Relaxed structures: Fm-3m TiN(100) on P63/mmc Pt2B(0001)

5 cells of TiN(100) on 6 of Pt2B(0001), with [011] along [11-20]; the film is strained by +1.5% and −2.3% in the plane and +0.3% along its normal. The learned potential PET-MAD placed the film on the substrate, for up to three pairs of terminations. DFT then relaxed up to 6 Å on each side of the interface, with the rest of the substrate held and the rest of the film rigid, and the same atoms of each slab alone.

The interface (18 B, 30 N, 36 Pt and 30 Ti atoms), relaxed in r2SCAN+rVV10:
114
Lattice="2.9233 0 0 0 15.1898 0 0 0 40.32" pbc="T T F"
Pt 0.002 1.683 6.95
Pt 1.464 4.215 6.95
Pt 0.002 6.746 6.95
Pt 1.464 9.278 6.95
Pt 0.002 11.81 6.95
Pt 1.464 14.341 6.95
B 1.467 0.843 8.292
B 0.005 3.375 8.292
B 1.467 5.906 8.292
B 0.005 8.438 8.292
B 1.467 10.97 8.292
B 0.005 13.501 8.292
Pt 0.003 1.691 9.745
Pt 1.465 4.222 9.745
Pt 0.003 6.754 9.745
Pt 1.465 9.286 9.745
Pt 0.003 11.817 9.745
Pt 1.465 14.349 9.745
Pt 1.462 0.844 12.119
Pt 0 3.375 12.119
Pt 1.462 5.907 12.119
Pt 0 8.439 12.119
Pt 1.462 10.97 12.119
Pt 0 13.502 12.119
B 0 1.688 13.505
B 1.462 4.219 13.505
B 0 6.751 13.505
B 1.462 9.283 13.505
B 0 11.814 13.505
B 1.462 14.346 13.505
Pt 1.462 0.844 14.892
Pt 0 3.375 14.892
Pt 1.462 5.907 14.892
Pt 0 8.439 14.892
Pt 1.462 10.97 14.892
Pt 0 13.502 14.892
Pt 0.01 1.661 17.269
Pt 1.455 4.177 17.274
Pt 0.046 6.712 17.278
Pt 1.433 9.247 17.285
Pt 0.011 11.797 17.262
Pt 1.454 14.338 17.259
B 1.502 5.904 18.648
B 1.456 10.946 18.625
B 0.013 13.459 18.627
B 1.456 0.806 18.666
B 2.921 3.364 18.665
B 2.902 8.425 18.669
Pt 2.852 1.699 20.027
Pt 1.517 4.315 20.05
Pt 1.54 14.234 20.017
Pt 2.895 6.806 20.106
Pt 1.509 9.194 20.118
Pt 2.846 11.648 20.059
Ti 2.132 1.788 22.663
Ti 2.183 4.826 22.665
Ti 2.152 7.865 22.659
Ti 2.152 10.897 22.655
Ti 2.184 13.935 22.66
N 0.698 0.27 22.776
N 0.694 3.299 22.781
N 0.708 6.334 22.764
N 0.688 9.387 22.761
N 0.706 12.43 22.77
Ti 0.698 0.266 24.836
N 2.159 1.786 24.793
Ti 0.699 3.306 24.838
N 2.162 4.824 24.791
Ti 0.7 6.347 24.836
N 2.16 7.864 24.78
Ti 0.696 9.382 24.835
N 2.161 10.902 24.782
Ti 0.702 12.418 24.834
N 2.162 13.939 24.791
Ti 2.162 1.787 26.927
Ti 2.16 4.825 26.926
Ti 2.161 7.864 26.924
Ti 2.162 10.902 26.924
Ti 2.161 13.939 26.926
N 0.699 0.268 26.966
N 0.699 3.306 26.967
N 0.7 6.344 26.962
N 0.699 9.383 26.961
N 0.7 12.421 26.964
N 2.162 1.787 29.044
N 2.162 4.825 29.044
N 2.162 7.863 29.044
N 2.162 10.901 29.044
N 2.162 13.939 29.044
Ti 0.699 0.269 29.073
Ti 0.699 3.307 29.073
Ti 0.699 6.345 29.073
Ti 0.699 9.383 29.073
Ti 0.699 12.421 29.073
N 0.701 0.268 31.176
Ti 2.161 1.786 31.156
N 0.701 3.305 31.176
Ti 2.161 4.824 31.156
N 0.701 6.343 31.176
Ti 2.161 7.862 31.156
N 0.701 9.381 31.176
Ti 2.161 10.9 31.156
N 0.701 12.419 31.176
Ti 2.161 13.938 31.156
Ti 0.701 0.267 33.161
Ti 0.701 3.305 33.161
Ti 0.701 6.343 33.161
Ti 0.701 9.381 33.161
Ti 0.701 12.419 33.161
N 2.164 1.788 33.346
N 2.164 4.826 33.346
N 2.164 7.864 33.346
N 2.164 10.902 33.346
N 2.164 13.94 33.346

The strained slab of Fm-3m TiN(100) alone (30 N and 30 Ti atoms), relaxed in r2SCAN+rVV10:
60
Lattice="2.9233 0 0 0 15.1898 0 0 0 24" pbc="T T F"
N 0.7 0.269 6.666
N 0.7 3.307 6.666
N 0.7 6.345 6.666
N 0.7 9.383 6.666
N 0.7 12.421 6.666
Ti 2.161 1.788 6.844
Ti 2.161 4.826 6.844
Ti 2.162 7.864 6.844
Ti 2.162 10.902 6.845
Ti 2.161 13.94 6.844
N 2.162 1.789 8.819
N 2.162 4.827 8.819
N 2.162 7.864 8.819
N 2.162 10.903 8.819
N 2.162 13.941 8.819
Ti 0.7 0.27 8.863
Ti 0.7 3.308 8.863
Ti 0.7 6.345 8.863
Ti 0.7 9.384 8.863
Ti 0.7 12.422 8.863
Ti 2.162 1.788 10.907
Ti 2.162 4.827 10.907
Ti 2.162 7.865 10.907
Ti 2.162 10.902 10.907
Ti 2.162 13.94 10.907
N 0.7 0.269 10.973
N 0.7 3.307 10.973
N 0.7 6.346 10.973
N 0.7 9.383 10.973
N 0.7 12.421 10.973
N 2.163 1.788 13.046
N 2.163 4.826 13.046
N 2.163 7.864 13.046
N 2.163 10.902 13.046
N 2.163 13.94 13.046
Ti 0.699 0.271 13.075
Ti 0.699 3.308 13.075
Ti 0.699 6.346 13.075
Ti 0.699 9.384 13.075
Ti 0.699 12.422 13.075
N 0.701 0.269 15.178
Ti 2.161 1.788 15.158
N 0.701 3.307 15.178
Ti 2.161 4.826 15.158
N 0.701 6.345 15.178
Ti 2.161 7.864 15.158
N 0.701 9.383 15.178
Ti 2.161 10.901 15.158
N 0.701 12.421 15.178
Ti 2.161 13.939 15.158
Ti 0.701 0.268 17.163
Ti 0.701 3.306 17.163
Ti 0.701 6.344 17.163
Ti 0.701 9.382 17.163
Ti 0.701 12.42 17.163
N 2.164 1.789 17.348
N 2.164 4.827 17.348
N 2.164 7.865 17.348
N 2.164 10.903 17.348
N 2.164 13.941 17.348
